Relaxed structures from a DFT study of F at the Σ5 (210)[001] symmetric tilt grain boundary in fcc Ir

They can include metastable forms and reference structures, such as a clean host or a free molecule. Learned potentials proposed many of the starting structures, and made any amorphous part.

A slab (FIr149), relaxed in r2SCAN with the first 25 atoms held:
150
Lattice="9.6125 4.2988 0 0 8.5976 0 0 0 38" pbc="T T F"
Ir 3.841 2.992 17.566
Ir 1.919 7.29 17.566
Ir 5.764 7.291 17.566
Ir 9.609 7.291 17.566
Ir 7.686 11.589 17.566
Ir 1.919 4.738 18.228
Ir 5.764 4.738 18.228
Ir 9.609 4.738 18.228
Ir 3.841 9.037 18.228
Ir 7.686 9.037 18.228
Ir 1.919 2.225 19.44
Ir 3.841 6.523 19.44
Ir 7.686 6.523 19.44
Ir 5.764 10.822 19.44
Ir 9.609 10.822 19.44
Ir 1.919 4.814 20.633
Ir 5.764 4.814 20.633
Ir 9.609 4.814 20.633
Ir 3.841 9.113 20.633
Ir 7.686 9.113 20.633
Ir 3.841 3.043 21.301
Ir 1.919 7.341 21.301
Ir 5.764 7.341 21.301
Ir 9.609 7.341 21.301
Ir 7.686 11.64 21.301
F 1.913 5.895 4.639
Ir 1.923 6.493 6.423
Ir 3.884 2.056 6.537
Ir 5.764 6.404 6.516
Ir 9.57 6.356 6.537
Ir 7.692 10.705 6.515
Ir 5.729 3.811 7.251
Ir 0.009 8.122 7.26
Ir 3.831 8.123 7.26
Ir 7.723 8.11 7.251
Ir 1.92 1.255 8.003
Ir 7.683 5.508 8.009
Ir 0.023 5.557 8.031
Ir 3.817 5.557 8.03
Ir 5.772 9.806 8.008
Ir 0.026 3.012 8.901
Ir 3.814 3.013 8.901
Ir 1.921 7.282 8.909
Ir 5.758 7.298 8.938
Ir 7.696 11.597 8.939
Ir 1.919 4.707 9.74
Ir 0.007 0.423 9.809
Ir 5.766 4.716 9.784
Ir 3.833 9.021 9.808
Ir 7.686 9.014 9.784
Ir 1.92 2.136 10.591
Ir 0.012 6.425 10.623
Ir 3.828 6.425 10.623
Ir 7.687 6.422 10.619
Ir 5.764 10.721 10.619
Ir 0.006 3.846 11.488
Ir 3.834 3.847 11.487
Ir 7.686 3.846 11.498
Ir 5.765 8.145 11.498
Ir 1.919 8.165 11.542
Ir 1.919 5.564 12.365
Ir 5.773 5.562 12.351
Ir 9.604 5.565 12.367
Ir 3.846 9.864 12.367
Ir 7.678 9.861 12.351
Ir 1.919 2.979 13.169
Ir 5.763 2.979 13.174
Ir 3.85 7.271 13.175
Ir 7.688 7.278 13.174
Ir 9.601 11.57 13.175
Ir 3.847 4.7 14.084
Ir 7.689 4.702 14.091
Ir 1.919 9.005 14.089
Ir 5.762 9.002 14.09
Ir 9.604 9 14.084
Ir 3.843 2.124 14.941
Ir 1.919 6.415 14.929
Ir 5.766 6.418 14.94
Ir 9.608 6.422 14.94
Ir 7.685 10.717 14.94
Ir 1.919 3.817 15.757
Ir 5.767 3.82 15.752
Ir 3.843 8.119 15.756
Ir 7.684 8.119 15.752
Ir 9.608 12.418 15.756
Ir 1.918 1.269 16.65
Ir 3.84 5.573 16.654
Ir 7.687 5.573 16.66
Ir 5.762 9.872 16.66
Ir 9.609 9.871 16.654
Ir 1.918 1.322 22.217
Ir 3.841 5.621 22.217
Ir 7.686 5.621 22.217
Ir 5.763 9.92 22.217
Ir 9.608 9.92 22.217
Ir 1.92 3.884 23.098
Ir 5.765 3.885 23.098
Ir 3.842 8.183 23.098
Ir 7.687 8.184 23.098
Ir 9.61 12.482 23.098
Ir 3.841 2.182 23.914
Ir 1.919 6.48 23.914
Ir 5.763 6.481 23.914
Ir 9.608 6.481 23.914
Ir 7.686 10.779 23.914
Ir 3.842 4.752 24.798
Ir 7.687 4.752 24.798
Ir 1.92 9.051 24.798
Ir 5.765 9.051 24.798
Ir 9.61 9.051 24.798
Ir 1.919 3.038 25.672
Ir 5.764 3.038 25.673
Ir 3.841 7.337 25.672
Ir 7.686 7.337 25.673
Ir 9.609 11.636 25.672
Ir 1.92 5.63 26.498
Ir 5.765 5.63 26.498
Ir 9.61 5.63 26.498
Ir 3.842 9.929 26.498
Ir 7.687 9.929 26.498
Ir 3.842 3.906 27.381
Ir 7.687 3.906 27.381
Ir 1.919 8.205 27.381
Ir 5.764 8.205 27.381
Ir 9.609 8.205 27.381
Ir 1.921 2.207 28.215
Ir 3.843 6.506 28.215
Ir 7.688 6.506 28.215
Ir 5.766 10.805 28.215
Ir 9.611 10.805 28.215
Ir 1.919 4.791 29.068
Ir 5.764 4.79 29.069
Ir 9.609 4.791 29.068
Ir 3.842 9.089 29.068
Ir 7.687 9.089 29.068
Ir -0.001 3.008 30.011
Ir 3.844 3.008 30.011
Ir 1.922 7.307 30.011
Ir 5.766 7.307 30.011
Ir 7.689 11.606 30.011
Ir 1.921 1.306 30.764
Ir 3.843 5.605 30.764
Ir 7.688 5.605 30.764
Ir 5.766 9.904 30.764
Ir 9.611 9.904 30.764
Ir 1.922 3.89 31.499
Ir 5.767 3.89 31.499
Ir 0 8.189 31.499
Ir 3.845 8.189 31.499
Ir 7.69 8.189 31.499

A slab (FIr149), relaxed in r2SCAN with the first 25 atoms held:
150
Lattice="9.6125 4.2988 0 0 8.5976 0 0 0 38" pbc="T T F"
Ir 3.841 2.992 17.566
Ir 1.919 7.29 17.566
Ir 5.764 7.291 17.566
Ir 9.609 7.291 17.566
Ir 7.686 11.589 17.566
Ir 1.919 4.738 18.228
Ir 5.764 4.738 18.228
Ir 9.609 4.738 18.228
Ir 3.841 9.037 18.228
Ir 7.686 9.037 18.228
Ir 1.919 2.225 19.44
Ir 3.841 6.523 19.44
Ir 7.686 6.523 19.44
Ir 5.764 10.822 19.44
Ir 9.609 10.822 19.44
Ir 1.919 4.814 20.633
Ir 5.764 4.814 20.633
Ir 9.609 4.814 20.633
Ir 3.841 9.113 20.633
Ir 7.686 9.113 20.633
Ir 3.841 3.043 21.301
Ir 1.919 7.341 21.301
Ir 5.764 7.341 21.301
Ir 9.609 7.341 21.301
Ir 7.686 11.64 21.301
Ir -0.001 2.117 6.497
Ir 3.844 2.117 6.497
Ir 1.922 6.416 6.497
Ir 5.767 6.416 6.497
Ir 7.689 10.715 6.497
Ir 1.92 3.825 7.242
Ir 5.765 3.825 7.243
Ir 3.843 8.124 7.242
Ir 7.688 8.124 7.243
Ir 9.61 12.423 7.243
Ir 1.921 1.227 7.984
Ir 3.843 5.526 7.984
Ir 7.688 5.526 7.984
Ir 5.766 9.825 7.984
Ir 9.611 9.825 7.984
Ir 3.843 3.01 8.925
Ir 1.92 7.309 8.925
Ir 5.765 7.309 8.925
Ir 9.61 7.309 8.925
Ir 7.688 11.608 8.925
Ir 1.92 4.73 9.799
Ir 5.765 4.73 9.799
Ir 9.61 4.73 9.799
Ir 3.843 9.029 9.799
Ir 7.688 9.028 9.799
Ir 1.92 2.126 10.61
Ir 3.842 6.424 10.61
Ir 7.687 6.424 10.61
Ir 5.765 10.723 10.61
Ir 9.61 10.723 10.61
Ir 3.842 3.848 11.489
Ir 7.687 3.848 11.489
Ir 1.92 8.147 11.489
Ir 5.764 8.147 11.489
Ir 9.61 8.147 11.489
Ir 1.919 5.562 12.367
Ir 5.764 5.562 12.367
Ir 9.608 5.562 12.367
Ir 3.841 9.861 12.367
Ir 7.686 9.861 12.367
Ir 1.92 2.975 13.169
Ir 5.765 2.975 13.169
Ir 3.842 7.274 13.17
Ir 7.687 7.274 13.17
Ir 9.61 11.572 13.169
Ir 3.842 4.7 14.084
Ir 7.686 4.7 14.084
Ir 1.919 8.999 14.085
Ir 5.764 8.999 14.084
Ir 9.609 8.999 14.084
Ir 3.842 2.119 14.94
Ir 1.919 6.418 14.94
Ir 5.764 6.418 14.94
Ir 9.609 6.418 14.94
Ir 7.687 10.717 14.94
Ir 1.919 3.819 15.751
Ir 5.764 3.819 15.751
Ir 3.841 8.118 15.751
Ir 7.687 8.118 15.751
Ir 9.609 12.417 15.751
Ir 1.918 1.273 16.656
Ir 3.841 5.572 16.656
Ir 7.686 5.572 16.656
Ir 5.763 9.871 16.656
Ir 9.608 9.871 16.656
Ir 1.919 1.32 22.219
Ir 3.838 5.625 22.215
Ir 7.688 5.623 22.215
Ir 5.763 9.924 22.216
Ir 9.61 9.922 22.218
Ir 1.919 3.882 23.091
Ir 5.764 3.887 23.096
Ir 3.841 8.186 23.092
Ir 7.688 8.187 23.095
Ir 9.61 12.483 23.095
Ir 3.84 2.185 23.914
Ir 1.918 6.477 23.931
Ir 5.763 6.483 23.911
Ir 9.609 6.484 23.913
Ir 7.687 10.781 23.913
Ir 3.843 4.754 24.799
Ir 7.692 4.754 24.793
Ir 1.917 9.056 24.796
Ir 5.763 9.055 24.791
Ir 9.606 9.054 24.801
Ir 1.92 3.047 25.674
Ir 5.759 3.045 25.664
Ir 3.84 7.337 25.675
Ir 7.698 7.345 25.666
Ir 9.603 11.637 25.678
Ir -0.001 1.334 26.499
Ir 1.918 5.632 26.495
Ir 5.774 5.646 26.469
Ir 3.839 9.928 26.495
Ir 7.679 9.938 26.507
Ir 0.005 3.912 27.392
Ir 3.842 3.916 27.387
Ir 7.675 3.918 27.372
Ir 1.918 8.206 27.375
Ir 5.769 8.21 27.363
Ir 1.931 2.23 28.242
Ir 3.853 6.496 28.208
Ir 7.682 6.501 28.203
Ir 5.76 10.805 28.202
Ir 9.608 10.804 28.219
Ir 0 0.491 29.054
Ir 1.915 4.777 29.119
Ir 5.783 4.777 29.093
Ir 3.841 9.088 29.052
Ir 7.669 9.076 29.061
Ir 0.044 3.024 30.006
Ir 3.833 3.048 29.994
Ir 1.928 7.256 30.037
Ir 5.77 7.332 30.005
Ir 7.648 11.628 30.006
Ir 1.925 1.253 30.698
Ir 3.883 5.622 30.709
Ir 5.75 9.886 30.736
Ir 9.554 9.92 30.727
Ir 7.711 5.622 30.753
Ir 3.848 8.197 31.492
Ir 7.724 8.181 31.473
Ir 9.597 12.483 31.474
Ir 5.736 3.895 31.569
F 5.678 3.798 33.455
